Relaxed surfaces of Zn2NCl (P-3m1)

Miller indices refer to the conventional cell with roughly a = 3.5 Å, c = 12.1 Å. A slab's termination, or an adsorbate's site, needn't be the most stable one. Unless it was free, the lattice is the bulk crystal's, which may come from another functional.

A (0001) slab (2 Cl, 2 N and 4 Zn atoms), relaxed in r2SCAN+D4:
8
Lattice="3.4793 0 0 -1.7396 3.0131 0 0 0 22.896" pbc="T T F"
Cl 0 2.009 6.966
Zn 1.74 1.004 8.309
N 1.74 1.004 10.167
Zn 0 2.009 10.492
Zn 1.74 1.004 12.404
N 0 2.009 12.729
Zn 0 2.009 14.587
Cl 1.74 1.004 15.93
